Relaxed structures: amorphous Zr63Hf17Sr13Al7 oxynitride with 25% N

A learned potential made each cell by melting and quenching, and DFT then relaxed it at 0 K.

A cell of the glass, with its volume free (Al3Hf6N15O45Sr5Zr23), relaxed in r2SCAN+rVV10:
97
Lattice="10.9451 0 0 0 10.9451 0 0 0 10.9451" pbc="T T T"
Zr 10.697 6.092 0.034
O 3.638 3.419 0.09
O 0.829 7.939 0.383
O 1.103 2.972 0.532
O 1.665 5.478 0.513
O 9.953 10.126 0.504
Zr 7.63 3.461 1.136
Hf 2.627 7.206 1.147
O 7.579 7.456 1.148
Zr 4.248 1.749 1.272
Hf 9.535 8.496 1.539
N 8.749 1.891 1.565
Zr 7.395 0.357 1.657
Sr 1.313 10.252 1.651
O 9.944 6.43 1.915
N 5.604 9.542 1.882
N 6.073 1.985 2.122
Zr 1.994 4.077 2.127
O 3.545 5.845 2.332
Al 6.865 8.365 2.411
N 3.311 0.401 2.567
O 2.805 8.447 2.687
O 7.078 4.559 2.801
N 8.253 9.639 2.766
N 3.57 3.038 2.873
O 10.941 8.563 3.047
Zr 4.242 9.766 3.404
O 1.011 2.825 3.508
N 1.339 5.544 3.635
Zr 5.424 3.442 3.745
Sr 9.777 1.67 3.845
O 9.795 4.552 3.887
Zr 10.569 6.588 3.873
O 0.888 0.15 4.046
O 6.907 7.648 3.977
Zr 2.606 1.569 4.216
Al 8.109 4.529 4.255
Zr 3.142 6.401 4.305
O 6.226 10.471 4.655
O 4.416 8.051 4.789
O 7.43 2.984 4.877
N 4.773 5.173 4.915
Zr 8.042 9.403 4.865
O 9.687 8.115 5.129
O 3.52 10.651 5.245
N 4.534 2.32 5.301
Zr 0.612 4.126 5.268
Zr 0.336 9.629 5.276
Hf 6.121 6.708 5.57
O 1.82 8.116 5.565
O 9.428 10.733 5.601
N 7.738 5.461 5.773
Hf 5.398 0.658 6.046
O 10.199 2.699 5.964
O 2.044 2.77 5.979
O 2.39 5.378 6.149
N 10.708 5.843 6.119
Zr 3.764 3.861 6.539
O 7.451 8.271 6.524
Zr 3.578 8.86 6.521
Zr 7.535 3.475 6.937
Hf 9.055 6.883 6.904
O 0.994 10.804 6.856
O 6.897 1.441 7.089
O 4.883 7.28 7.109
Zr 10.598 1.313 7.365
O 4.736 10.342 7.51
O 5.695 4.048 7.583
Zr 1.115 6.6 7.571
N 10.636 7.991 7.903
O 2.701 8.088 8.186
O 9.026 2.963 8.325
Sr 7.411 10.279 8.341
O 3.47 2.926 8.432
N 8.269 5.804 8.488
Sr 2.767 0.56 8.631
O 0.826 2.222 8.728
O 9.714 10.929 8.694
Al 9.43 4.519 9.048
O 3.262 5.383 9.008
N 0.29 5.14 9.1
Zr 4.418 7.098 9.068
N 6.198 8.303 9.476
Zr 5.027 3.91 9.581
Zr 10.76 9.324 9.57
Zr 1.861 3.788 9.732
Hf 7.437 6.859 10.105
O 1.266 10.482 10.093
O 5.697 5.745 10.158
O 9.43 7.694 10.418
O 6.512 3.002 10.454
O 4.174 0.38 10.621
Sr 10.263 1.523 10.626
O 7.016 10.788 10.732
O 3.785 8.098 10.788
Zr 5.277 9.672 10.833
O 9.087 4.589 10.856

A cell of the glass, with its volume free (Al2Hf7N16O48Sr5Zr25), relaxed in r2SCAN+rVV10:
103
Lattice="11.0791 0 0 0 11.0791 0 0 0 11.0791" pbc="T T T"
O 1.422 5.557 0.015
Zr 10.371 2.102 0.148
Hf 5.455 4.157 0.06
Zr 8.751 10.199 0.334
O 10.835 10.604 0.317
N 6.541 10.906 0.415
Zr 2.211 3.707 0.5
O 1.489 8.428 0.783
O 6.754 2.557 0.928
O 4.689 8.537 0.9
O 6.97 5.21 1.048
N 1.386 1.964 1.335
N 10.269 6.556 1.362
O 8.244 8.642 1.454
Zr 1.387 11.005 1.531
O 4.106 4.536 1.596
O 3.303 10.594 1.681
O 8.965 0.462 1.9
O 10.031 3.094 1.893
Zr 1.139 6.617 1.855
Zr 6.922 0.882 2.226
Zr 8.146 4.113 2.266
O 1.482 4.487 2.462
Zr 4.039 9.035 2.785
O 5.129 0.659 2.945
Zr 9.348 7.73 2.866
Hf 0.678 2.749 3.148
N 3.098 7.222 3.136
O 0.517 0.521 3.34
O 7.948 2.349 3.415
Sr 4.047 2.674 3.447
O 8.97 5.45 3.448
O 6.263 4.17 3.609
Zr 4.729 5.719 3.633
O 9.881 9.63 3.665
O 0.185 7.163 3.763
O 5.71 8.926 3.827
Hf 9.39 0.657 4.073
O 7.43 10.963 4.114
O 10.32 2.551 4.486
O 3.35 10.422 4.504
O 2.047 2.307 4.714
N 8.673 7.626 4.839
N 3.589 4.884 4.934
Zr 2.029 7.193 4.941
Zr 5.444 10.979 4.862
O 5.885 6.484 5.115
Hf 7.104 3.149 5.209
Zr 9.977 5.912 5.296
Zr 1.611 0.21 5.446
Zr 6.828 8.14 5.486
O 1.183 9.105 5.491
N 5.552 1.833 5.565
Hf 10.188 9.113 5.605
O 8.453 1.667 5.91
N 0.938 5.626 5.862
N 10.509 0.121 5.953
O 8.98 4.277 6.066
Al 9.961 2.721 6.2
Zr 2.289 4.042 6.316
O 3.349 7.653 6.357
N 5.424 9.713 6.507
O 0.577 2.983 6.861
O 6.326 3.916 6.937
N 10.285 7.36 6.861
O 8.464 9.607 6.912
N 2.474 0.19 7.318
Sr 4.923 5.943 7.376
Zr 3.439 9.385 7.427
Zr 5.376 2.206 7.59
O 6.986 7.648 7.588
Zr 9.209 0.348 7.673
O 3.523 2.816 7.651
Hf 0.908 6.555 7.911
O 9.635 2.395 8.033
O 2.56 5.343 7.965
O 7.099 0.585 8.192
Hf 6.452 9.579 8.231
Sr 8.139 4.445 8.44
Al 0.046 3.278 8.534
Zr 9.185 8.047 8.497
O 10.857 5.002 8.606
O 2.055 8.269 8.592
O 10.363 10.032 8.72
Zr 2.659 1.395 9.144
N 4.723 9.07 9.186
O 4.822 0.872 9.396
O 6.279 3.164 9.424
N 10.904 7.516 9.577
O 8.517 6.445 9.659
O 7.933 9.243 9.733
N 0.979 2.558 9.901
Zr 0.811 9.329 9.942
O 5.204 5.717 9.985
O 8.878 0.963 10.203
Zr 6.861 1.371 10.183
N 2.386 10.8 10.321
Sr 3.331 7.1 10.389
O 9.519 3.772 10.521
O 3.754 2.945 10.609
Zr 10.24 5.803 10.576
Zr 4.406 10.324 10.867
Sr 6.721 7.392 11.043

A cell of the glass, with its volume free (Al3Hf6N15O45Sr5Zr23), relaxed in r2SCAN+rVV10:
97
Lattice="10.8333 0 0 0 10.8333 0 0 0 10.8333" pbc="T T T"
Zr 9.597 1.731 0.246
Hf 3.522 5.742 0.176
O 8.24 3.487 0.537
O 4.027 3.806 0.635
O 5.367 1.343 0.746
Zr 6.214 3.189 0.721
Sr 7.304 7.063 0.676
Hf 9.893 9.382 0.737
Sr 0.068 5.258 0.812
O 4.898 7.203 0.954
N 8.502 0.335 1.294
O 2.751 1.149 1.419
O 0.097 2.746 1.426
N 0.187 7.815 1.654
N 5.971 9.748 1.726
O 8.881 5.816 2.049
O 6.016 4.609 2.147
N 2.771 5.979 2.072
N 3.295 9.255 2.112
N 8.678 8.732 2.304
Zr 4.434 0.255 2.447
Hf 1.293 1.704 2.648
Al 7.609 10.128 2.62
Zr 1.767 7.848 2.806
Zr 4.875 7.945 2.88
O 7.394 2.394 3.023
Hf 4.045 4.492 3.096
Zr 7.894 4.476 3.16
O 2.164 3.263 3.414
Zr 9.491 7.3 3.378
O 4.686 2.498 3.552
O 10.479 1 3.688
Al 8.892 1.794 3.87
O 9.528 3.512 4.018
O 5.003 6.083 4.024
N 6.566 8.133 4.146
O 2.483 0.778 4.162
O 0.587 6.71 4.201
N 7.916 0.066 4.311
N 5.028 10.78 4.447
O 3.345 7.837 4.622
N 8.454 5.841 4.663
N 1.049 9.405 4.671
Hf 6.263 1.889 4.754
Sr 0.852 4.52 4.96
O 6.66 4.041 5.06
O 3.449 4.537 5.087
Zr 10.047 10.318 5.052
O 9.532 8.391 5.328
Zr 3.166 2.302 5.392
Zr 6.691 6.55 5.436
Zr 3.029 9.876 5.397
Zr 6.54 9.677 5.456
Al 3.605 6.281 5.567
O 8.371 2.09 5.652
Zr 0.655 7.784 5.975
Zr 8.616 4.188 6.077
O 4.965 2.193 6.306
O 2.071 6.277 6.629
O 1.908 3.11 6.735
O 4.95 6.399 6.722
O 4.751 9.402 6.731
O 2.976 0.584 6.797
O 7.181 8.161 6.884
O 9.977 0.159 6.971
O 10.376 4.366 6.992
O 6.708 0.347 7.087
O 2.068 8.824 7.117
O 7.875 5.622 7.406
Zr 8.35 1.246 7.63
Sr 5.35 4.132 7.675
O 7.684 3.169 7.752
O 10.657 7.569 7.896
Zr 4.693 0.382 7.989
Zr 5.383 7.94 8.219
Zr 0.961 3.833 8.415
Zr 8.62 7.53 8.472
Sr 1.113 10.712 8.59
Hf 1.883 7.234 8.666
O 4.769 2.145 9.017
O 6.762 7.009 9.233
Zr 8.276 4.366 9.345
O 1.732 2.285 9.411
O 9.999 3.126 9.365
N 3.818 7.28 9.432
N 5.452 9.692 9.429
O 7.958 1.17 9.615
O 3.284 0.057 9.67
N 1.812 5.352 9.674
O 9.217 6.041 9.844
O 6.306 4.379 9.94
O 1.736 8.701 10.043
N 8.53 8.977 10.063
Zr 3.358 1.958 10.461
Zr 3.695 9.043 10.679
Zr 6.984 10.462 10.682
O 0.034 0.198 10.793

A cell of the glass, with its volume free (Al2Hf7N16O48Sr5Zr25), relaxed in r2SCAN+rVV10:
103
Lattice="11.146 0 0 0 11.146 0 0 0 11.146" pbc="T T T"
Hf 1.302 8.8 0.033
O 0.207 1.667 0.191
N 8.653 5.82 0.306
O 5.657 6.282 0.336
N 10.541 7.957 0.305
O 8.863 0.532 0.563
Zr 7.169 7.424 0.728
O 7.286 3.768 0.891
Zr 4.179 9.859 0.947
Zr 7.25 1.784 1.065
Zr 4.088 2.039 1.064
O 6.271 9.442 1.113
N 2.345 3.153 1.272
O 11.081 4.885 1.344
Zr 1.379 0.533 1.404
O 2.86 8.386 1.459
N 0.22 10.084 1.753
Zr 8.988 4.562 1.993
N 3.432 0.46 2.156
O 5.529 2.552 2.278
O 8.944 2.496 2.382
Zr 1.588 4.621 2.357
Zr 10.332 8.342 2.395
O 8.314 8.369 2.404
Hf 9.589 0.468 2.544
Sr 5.323 5.072 2.525
O 7.403 0.36 2.747
O 6.273 7.248 2.908
O 2.989 5.901 2.978
Zr 6.686 9.591 3.134
O 9.718 6.231 3.211
O 4.611 9.46 3.166
N 0.259 1.184 3.382
O 7.581 4.844 3.432
Zr 2.912 7.978 3.5
O 0.839 7.73 3.621
N 9.666 10.07 3.981
O 0.721 4.304 4.125
Zr 3.787 0.136 4.158
Zr 7.768 6.743 4.165
Sr 6.812 2.42 4.367
O 2.409 9.831 4.531
Zr 0.47 10.542 4.68
Zr 11.015 2.461 5.021
Zr 11.023 6.096 4.995
O 7.133 8.819 4.995
O 5.592 0.184 5.06
O 3.105 1.783 5.057
O 3.986 7.263 5.052
O 9.079 1.992 5.249
O 5.407 4.187 5.186
O 9.456 7.485 5.419
Sr 3.144 4.805 5.665
Hf 8.88 9.472 5.909
N 0.599 0.876 6.108
N 6.961 6.35 6.138
N 9.973 4.943 6.263
O 1.333 6.517 6.342
O 10.848 9.651 6.468
O 1.127 3.415 6.584
Zr 5.166 7.478 6.571
Al 6.004 10.88 6.717
O 7.81 11.095 6.73
Al 8.395 1.665 6.852
Zr 2.416 1.866 6.956
O 6.892 2.546 7.037
Hf 6.215 4.515 6.972
Hf 8.825 6.481 7.216
O 5.16 9.392 7.188
O 4.066 2.924 7.548
O 4.673 5.708 7.456
O 8.538 8.489 7.691
O 2.623 11.123 7.715
O 9.653 2.164 7.935
Zr 10.759 4.001 7.99
Zr 0.431 10.875 8.001
O 8.011 4.978 8.222
O 3.37 7.708 8.151
O 5.504 0.441 8.252
Zr 1.364 7.009 8.329
N 10.38 6.686 8.724
O 0.954 1.793 8.792
Zr 3.423 9.626 8.808
Zr 5.268 2.25 9.035
N 1.092 9.03 9.011
N 1.303 4.772 9.208
N 9.893 10.755 9.198
O 5.951 4.112 9.299
Zr 9.723 8.657 9.481
Sr 4.055 5.71 9.832
Sr 6.944 10.456 9.899
Hf 9.753 1.539 10.019
N 10.003 3.773 10.044
O 7.714 2.103 10.053
Hf 7.932 4.291 10.127
O 3.571 2.633 10.177
O 4.778 9.291 10.191
Zr 1.52 3.036 10.319
O 7.913 8.364 10.266
O 1.704 6.883 10.55
Zr 10.795 5.863 10.675
N 2.487 10.583 10.955
O 5.557 1.056 11.108

A cell of the glass, with its volume free (Al3Hf6N15O45Sr5Zr23), relaxed in r2SCAN+rVV10:
97
Lattice="10.9617 0 0 0 10.9617 0 0 0 10.9617" pbc="T T T"
Hf 7.318 3.605 0.067
O 6.306 1.76 0.218
O 0.396 4.503 0.244
O 9.127 2.534 0.337
O 5.993 5.172 0.32
Zr 9.712 6.032 0.268
Al 6.569 10.801 0.446
N 7.339 9.11 0.768
Zr 0.245 9.267 0.93
O 2.032 1.331 1.187
Zr 6.703 7.103 1.189
N 4.538 7.583 1.191
O 10.127 7.726 1.518
Zr 4.176 5.295 1.652
O 8.376 5.548 1.686
Hf 1.332 3.495 1.819
N 10.073 10.731 1.906
O 7.243 3.147 2.046
O 7.296 0.326 2.077
Sr 4.44 1.228 2.082
Zr 8.91 1.747 2.183
O 2.588 6.29 2.442
N 3.307 3.613 2.587
O 1.485 9.48 2.623
Zr 8.419 9.564 2.588
N 10.857 2.319 2.736
Zr 3.161 8.278 2.755
O 4.431 9.885 2.78
Zr 0.91 0.569 2.902
O 5.824 5.598 2.876
O 7.148 7.957 3.086
O 0.524 4.802 3.198
Sr 9.77 6.528 3.559
Zr 7.094 4.29 3.708
Al 1.857 5.666 3.936
O 2.535 1.405 3.982
Zr 5.713 9.127 4.137
O 8.352 2.267 4.151
O 1.435 7.33 4.429
O 7.585 10.295 4.371
O 4.168 7.867 4.457
Zr 3.687 3.225 4.619
N 9.72 8.639 4.666
O 8.496 5.091 4.835
O 0.472 0.011 4.904
O 5.272 0.039 5.129
N 5.863 3.241 5.069
Sr 10.284 3.342 5.113
Zr 7.013 1.196 5.333
N 2.538 4.654 5.302
Hf 0.614 8.884 5.435
Al 1.941 0.842 5.568
O 6.493 8.505 5.924
Zr 8.503 9.329 6.1
O 2.572 10.224 6.167
O 3.296 1.891 6.294
O 8.75 0.419 6.402
Sr 3.185 6.68 6.531
O 0.815 1.895 6.643
Zr 4.32 0.026 6.954
O 0.948 7.559 7.024
Zr 6.636 3.727 7.132
N 6.207 1.476 7.227
O 8.541 3.749 7.179
O 10.424 9.487 7.156
Hf 10.525 0.511 7.471
O 5.774 5.723 7.465
Sr 9.598 5.971 7.707
Zr 6.169 7.756 7.757
Zr 2.33 2.846 7.912
N 8.097 8.186 7.974
O 4.837 9.384 8.13
O 3.276 4.594 8.201
O 0.562 4.322 8.341
O 1.19 10.74 8.618
N 3.696 1.26 8.758
Zr 1.002 8.605 8.826
O 9.672 1.48 8.881
N 2.772 7.328 9.103
Zr 5.745 1.398 9.232
N 6.116 3.508 9.195
Hf 4.923 5.213 9.47
Zr 1.831 5.549 9.627
O 1.339 2.257 9.659
Zr 10.354 3.111 9.684
O 5.596 7.222 9.697
O 7.202 10.77 9.687
O 0.099 6.877 9.76
O 8.905 4.619 9.875
Hf 8.324 9.057 9.858
O 10.257 9.418 10.043
Zr 2.381 0.507 10.192
Zr 4.055 8.564 10.363
O 8.207 7.09 10.501
N 3.331 4.835 10.794
N 2.07 9.406 10.753
O 4.739 10.64 10.907

A cell of the glass, with its volume free (Al3Hf6N15O45Sr5Zr23), relaxed in r2SCAN+rVV10:
97
Lattice="10.8794 0 0 0 10.8794 0 0 0 10.8794" pbc="T T T"
O 5.312 3.081 0.158
O 8.418 5.777 0.33
Zr 4.111 6.868 0.271
O 3.277 9.073 0.32
O 0.153 10.809 0.281
O 10.405 3.05 0.436
N 5.097 0.228 0.632
O 5.861 8.278 0.641
Zr 6.513 4.742 0.926
N 8.633 8.755 0.883
N 7.796 0.746 1.053
O 2.117 6.665 1.126
Sr 1.707 1.695 1.2
Zr 8.807 2.456 1.617
Zr 7.09 9.689 1.7
N 4.535 5.55 1.781
Hf 9.904 10.305 1.811
Zr 5.505 1.846 2.041
Sr 10.045 6.658 1.955
Zr 4.243 9.746 2.148
N 7.019 3.224 2.44
O 1.41 3.762 2.578
Hf 2.491 5.445 2.622
O 7 5.965 2.587
N 0.293 8.999 2.601
O 10.256 1.316 2.825
O 2.704 10.773 2.758
O 3.603 7.915 2.975
O 3.858 2.565 3.09
O 9.425 3.939 3.16
O 6.134 8.544 3.301
Hf 5.243 6.675 3.43
N 5.307 0.27 3.479
O 8.435 9.761 3.456
N 1.057 6.404 3.764
Zr 1.708 8.36 3.79
Zr 0.214 2.994 3.959
Zr 7.661 4.639 3.969
O 9.026 6.559 4.109
Al 4.15 3.68 4.431
N 3.674 5.457 4.473
Hf 3.345 0.738 4.613
O 1.579 1.687 4.564
O 5.863 3.859 4.633
Hf 7.756 8.158 4.662
Al 6.142 0.151 5.066
O 2.532 9.782 5.13
Sr 0.063 10.738 5.139
Zr 10.685 6.351 5.326
N 6.402 6.618 5.271
O 10.862 4.248 5.558
O 7.086 1.501 5.706
O 0.517 8.29 5.713
O 4.022 2.568 5.843
O 7.107 9.778 5.924
O 9.786 1.792 6.093
O 7.928 4.276 6.054
O 4.749 0.176 6.203
Zr 4.187 6.279 6.36
O 8.739 7.532 6.407
O 4.469 8.305 6.394
Zr 6.048 3.128 6.562
O 1.994 0.469 7.06
Zr 8.298 0.556 7.097
Zr 9.634 3.557 7.079
Zr 7.3 6.128 7.23
Zr 2.602 9.052 7.157
O 9.774 10.155 7.27
N 5.468 4.988 7.446
O 10.806 6.128 7.392
N 2.543 6.783 7.406
Zr 5.715 9.414 7.613
Zr 10.267 8.169 7.751
Zr 3.51 1.449 7.897
O 2.907 3.492 8.339
O 8.512 2.054 8.426
N 5.477 2.329 8.435
O 8.509 4.891 8.393
O 6.638 7.756 8.386
O 1.052 9.064 8.534
N 4.013 9.979 8.528
O 0.096 3.58 8.566
Zr 1.594 5.25 8.557
O 7.006 10.781 8.617
Sr 0.343 0.786 8.929
Hf 4.688 4.242 9.278
O 9.204 7.802 9.305
O 2.755 1.037 9.856
Zr 6.835 1.62 9.927
O 3.183 5.541 9.861
Zr 9.686 4.469 10.076
O 0.324 5.798 10.1
N 5.817 5.847 10.205
Al 3.821 10.51 10.264
Zr 7.51 7.455 10.386
O 7.871 3.278 10.709
Sr 0.941 8.419 10.839
